Relaxed structures from a DFT study of F on O's site in SiO2 (P3221)

They can include metastable forms, forms that only their symmetry keeps from distorting, and reference structures, such as a clean host or a free molecule. Many lattices were held, and may come from another functional. Learned potentials proposed many of the starting structures, and made any amorphous part.

A supercell with the defect (1 F, 47 O and 24 Si atoms, charge +1), relaxed in r2SCAN:
72
Lattice="0 -8.5203 -5.416 0 8.5203 -5.416 9.8384 0 -5.416" pbc="T T T"
O 8.142 0.625 -13.824
O 6.295 -1.144 -13.27
O 8.734 3.135 -13.276
Si 9.684 -4.269 -12.639
Si 7.237 0.003 -12.631
Si 9.679 4.282 -12.64
O 8.728 -3.139 -11.993
O 6.296 1.151 -12.006
O 8.747 5.446 -12.024
O 3.273 -0.649 -11.515
O 8.181 -0.616 -11.479
O 5.688 3.649 -11.456
Si 3.768 -1.99 -10.788
Si 8.698 -2.005 -10.839
Si 6.23 2.262 -10.836
Si 8.695 6.54 -10.837
O 7.688 -6.001 -10.195
O 5.245 -1.773 -10.193
O 2.771 2.501 -10.169
O 7.685 2.51 -10.19
O 7.7 -2.502 -9.663
O 5.238 1.736 -9.665
O 0.308 1.77 -9.668
O 7.698 6.021 -9.669
O 2.766 -2.472 -9.629
Si 8.704 -6.512 -9.008
Si 1.288 -2.253 -9.012
Si 6.241 -2.275 -9.018
Si 3.771 1.936 -9.042
Si 8.687 1.997 -9.031
Si 6.246 6.289 -9.041
O 5.704 -3.669 -8.404
O 0.761 -3.648 -8.401
O 3.243 0.569 -8.388
O 8.161 0.601 -8.41
O 5.715 4.886 -8.379
O 3.817 -5.396 -7.847
O 6.289 -1.164 -7.846
O 1.336 -1.147 -7.834
O 3.87 3.04 -7.828
O 8.74 3.094 -7.842
Si 4.676 4.303 -7.338
Si 4.767 -4.253 -7.216
Si 2.287 -0.007 -7.208
Si 7.245 -0.021 -7.246
O 1.392 -7.389 -6.565
O 3.841 -3.092 -6.59
O 1.373 1.176 -6.602
O 6.287 1.153 -6.623
O 3.842 5.324 -6.48
O 0.798 -4.876 -6.065
F 5.753 3.606 -6.119
O 3.217 -0.605 -6.026
O 8.146 -0.585 -6.033
O 0.758 3.668 -6.046
Si 1.316 -6.256 -5.416
Si 3.763 -1.991 -5.411
Si 6.275 2.126 -5.372
Si 1.288 2.279 -5.424
O 0.33 -1.78 -4.803
O 5.23 -1.748 -4.775
O 2.751 2.536 -4.785
O 0.315 6.778 -4.783
O 0.309 1.759 -4.25
O 5.18 1.822 -4.282
O 2.795 -2.518 -4.222
Si 1.313 -2.27 -3.62
Si 3.712 2.025 -3.6
O 0.796 -3.655 -2.975
O 3.236 0.62 -2.987
O 1.366 -1.148 -2.457
Si 2.309 -0.011 -1.817

A supercell with the defect (1 F, 47 O and 24 Si atoms, charge +1), relaxed in HSE06:
72
Lattice="0 -8.5203 -5.416 0 8.5203 -5.416 9.8384 0 -5.416" pbc="T T T"
O 8.15 0.639 -13.813
O 6.308 -1.135 -13.282
O 8.74 3.149 -13.288
Si 9.69 -4.271 -12.64
Si 7.248 0.002 -12.632
Si 9.685 4.284 -12.64
O 8.734 -3.154 -11.981
O 6.308 1.139 -11.995
O 8.755 5.439 -12.016
O 3.278 -0.667 -11.527
O 8.188 -0.631 -11.491
O 5.691 3.634 -11.467
Si 3.764 -1.999 -10.788
Si 8.693 -2.014 -10.839
Si 6.226 2.254 -10.836
Si 8.691 6.534 -10.837
O 7.674 -6 -10.183
O 5.229 -1.773 -10.177
O 2.758 2.503 -10.156
O 7.669 2.51 -10.176
O 7.684 -2.501 -9.674
O 5.222 1.734 -9.678
O 0.294 1.774 -9.681
O 7.683 6.019 -9.683
O 2.75 -2.476 -9.643
Si 8.701 -6.503 -9.008
Si 6.237 -2.27 -9.016
Si 1.284 -2.248 -9.013
Si 3.767 1.942 -9.042
Si 8.682 2.001 -9.031
Si 6.243 6.295 -9.042
O 5.71 -3.658 -8.392
O 0.76 -3.636 -8.392
O 3.248 0.58 -8.379
O 8.166 0.611 -8.399
O 5.716 4.9 -8.372
O 3.823 -5.384 -7.859
O 6.299 -1.156 -7.852
O 8.748 3.101 -7.852
O 1.349 -1.14 -7.843
O 3.882 3.048 -7.837
Si 4.685 4.304 -7.337
Si 4.773 -4.254 -7.215
Si 2.295 -0.007 -7.208
Si 7.253 -0.022 -7.244
O 1.405 -7.4 -6.553
O 3.851 -3.101 -6.579
O 6.297 1.144 -6.611
O 1.383 1.166 -6.594
O 3.855 5.312 -6.468
O 0.805 -4.889 -6.079
F 5.762 3.596 -6.132
O 0.759 3.654 -6.056
O 3.224 -0.616 -6.037
O 8.152 -0.595 -6.04
Si 1.314 -6.261 -5.417
Si 3.76 -1.997 -5.411
Si 6.271 2.123 -5.372
Si 1.282 2.272 -5.425
O 0.316 -1.784 -4.791
O 5.216 -1.745 -4.763
O 2.733 2.535 -4.772
O 0.3 6.779 -4.77
O 0.292 1.756 -4.264
O 5.165 1.828 -4.297
O 2.782 -2.517 -4.234
Si 1.31 -2.264 -3.62
Si 3.708 2.032 -3.6
O 0.802 -3.642 -2.962
O 3.245 0.632 -2.975
O 1.375 -1.135 -2.469
Si 2.319 -0.011 -1.817

A supercell with the defect (1 F, 47 O and 24 Si atoms, charge +1), relaxed in PBEsol:
72
Lattice="0 -8.5203 -5.416 0 8.5203 -5.416 9.8384 0 -5.416" pbc="T T T"
O 8.129 0.607 -13.846
O 8.714 3.123 -13.255
O 6.278 -1.161 -13.249
Si 9.676 -4.269 -12.64
Si 7.228 0.003 -12.63
Si 9.671 4.283 -12.64
O 8.712 -3.125 -12.011
O 6.276 1.162 -12.019
O 8.733 5.463 -12.043
O 3.267 -0.619 -11.49
O 8.184 -0.592 -11.464
O 5.688 3.671 -11.438
Si 3.771 -1.979 -10.787
Si 8.705 -1.996 -10.84
Si 6.236 2.27 -10.833
Si 8.7 6.549 -10.837
O 7.705 -5.983 -10.21
O 5.265 -1.766 -10.212
O 2.79 2.507 -10.19
O 7.708 2.52 -10.207
O 7.719 6.011 -9.653
O 2.786 -2.482 -9.61
O 7.721 -2.507 -9.646
O 5.259 1.731 -9.644
O 0.324 1.762 -9.65
Si 8.704 -6.515 -9.007
Si 1.292 -2.259 -9.012
Si 6.246 -2.281 -9.019
Si 3.773 1.929 -9.043
Si 8.695 1.99 -9.031
Si 6.252 6.282 -9.04
O 0.756 -3.669 -8.421
O 5.703 -3.689 -8.421
O 3.241 0.547 -8.403
O 8.162 0.578 -8.429
O 5.715 4.863 -8.397
O 3.804 -5.412 -7.83
O 1.319 -1.161 -7.815
O 6.271 -1.175 -7.829
O 3.844 3.029 -7.813
O 8.726 3.079 -7.823
Si 4.66 4.306 -7.345
Si 4.761 -4.254 -7.216
Si 2.279 -0.008 -7.207
Si 7.238 -0.021 -7.248
O 1.366 -7.375 -6.585
O 3.825 -3.081 -6.607
O 1.358 1.19 -6.621
O 6.273 1.17 -6.645
O 3.818 5.345 -6.502
F 5.738 3.625 -6.099
O 0.797 -4.852 -6.047
O 3.214 -0.585 -6.008
O 8.142 -0.562 -6.015
O 0.756 3.69 -6.028
Si 1.316 -6.249 -5.417
Si 3.768 -1.986 -5.41
Si 6.279 2.13 -5.373
Si 1.294 2.287 -5.425
O 0.353 -1.77 -4.819
O 5.25 -1.738 -4.791
O 2.774 2.546 -4.804
O 0.336 6.792 -4.799
O 5.2 1.802 -4.261
O 2.817 -2.53 -4.203
O 0.333 1.75 -4.232
Si 1.318 -2.28 -3.618
Si 3.716 2.014 -3.6
O 0.792 -3.681 -2.995
O 3.227 0.597 -3.004
O 1.35 -1.168 -2.433
Si 2.296 -0.011 -1.814

A supercell with the defect (1 F, 47 O and 24 Si atoms, charge +1), relaxed in RPBE:
72
Lattice="0 -8.5203 -5.416 0 8.5203 -5.416 9.8384 0 -5.416" pbc="T T T"
O 8.135 0.586 -13.854
O 6.263 -1.168 -13.237
O 8.706 3.108 -13.238
Si 9.669 -4.266 -12.639
Si 7.221 0.003 -12.629
Si 9.667 4.28 -12.637
O 8.718 5.465 -12.052
O 8.696 -3.113 -12.022
O 6.263 1.173 -12.033
O 3.264 -0.594 -11.474
O 8.179 -0.575 -11.447
O 5.691 3.69 -11.429
Si 3.771 -1.969 -10.79
Si 8.706 -1.99 -10.837
Si 6.241 2.278 -10.835
Si 8.703 6.552 -10.838
O 7.723 -5.978 -10.218
O 5.279 -1.764 -10.232
O 2.806 2.513 -10.207
O 7.725 2.529 -10.22
O 2.8 -2.489 -9.601
O 7.733 -2.519 -9.634
O 5.275 1.727 -9.634
O 0.343 1.752 -9.636
O 7.733 6.004 -9.64
Si 8.713 -6.526 -9.003
Si 1.295 -2.264 -9.013
Si 6.246 -2.288 -9.022
Si 3.778 1.925 -9.047
Si 8.7 1.985 -9.031
Si 6.255 6.277 -9.04
O 0.758 -3.683 -8.429
O 5.696 -3.705 -8.435
O 3.244 0.533 -8.415
O 8.161 0.564 -8.44
O 5.715 4.847 -8.408
O 3.788 -5.423 -7.816
O 1.306 -1.165 -7.808
O 6.252 -1.18 -7.825
O 3.826 3.027 -7.807
O 8.713 3.072 -7.813
Si 4.646 4.311 -7.351
Si 4.752 -4.254 -7.216
Si 2.274 -0.006 -7.209
Si 7.229 -0.021 -7.249
O 1.346 -7.363 -6.601
O 3.808 -3.074 -6.617
O 1.346 1.2 -6.632
O 6.259 1.178 -6.65
O 3.792 5.364 -6.526
F 5.732 3.647 -6.076
O 0.793 -4.833 -6.032
O 3.215 -0.569 -5.999
O 8.14 -0.551 -6.009
O 0.762 3.707 -6.014
Si 1.319 -6.242 -5.419
Si 3.77 -1.98 -5.411
Si 6.286 2.133 -5.367
Si 1.302 2.293 -5.423
O 0.364 -1.762 -4.826
O 5.264 -1.73 -4.803
O 2.795 2.551 -4.816
O 0.35 6.799 -4.812
O 2.83 -2.536 -4.192
O 0.351 1.743 -4.22
O 5.222 1.787 -4.239
Si 1.321 -2.287 -3.616
Si 3.722 2.006 -3.598
O 0.792 -3.699 -3.004
O 3.225 0.579 -3.016
O 1.336 -1.179 -2.418
Si 2.287 -0.009 -1.814
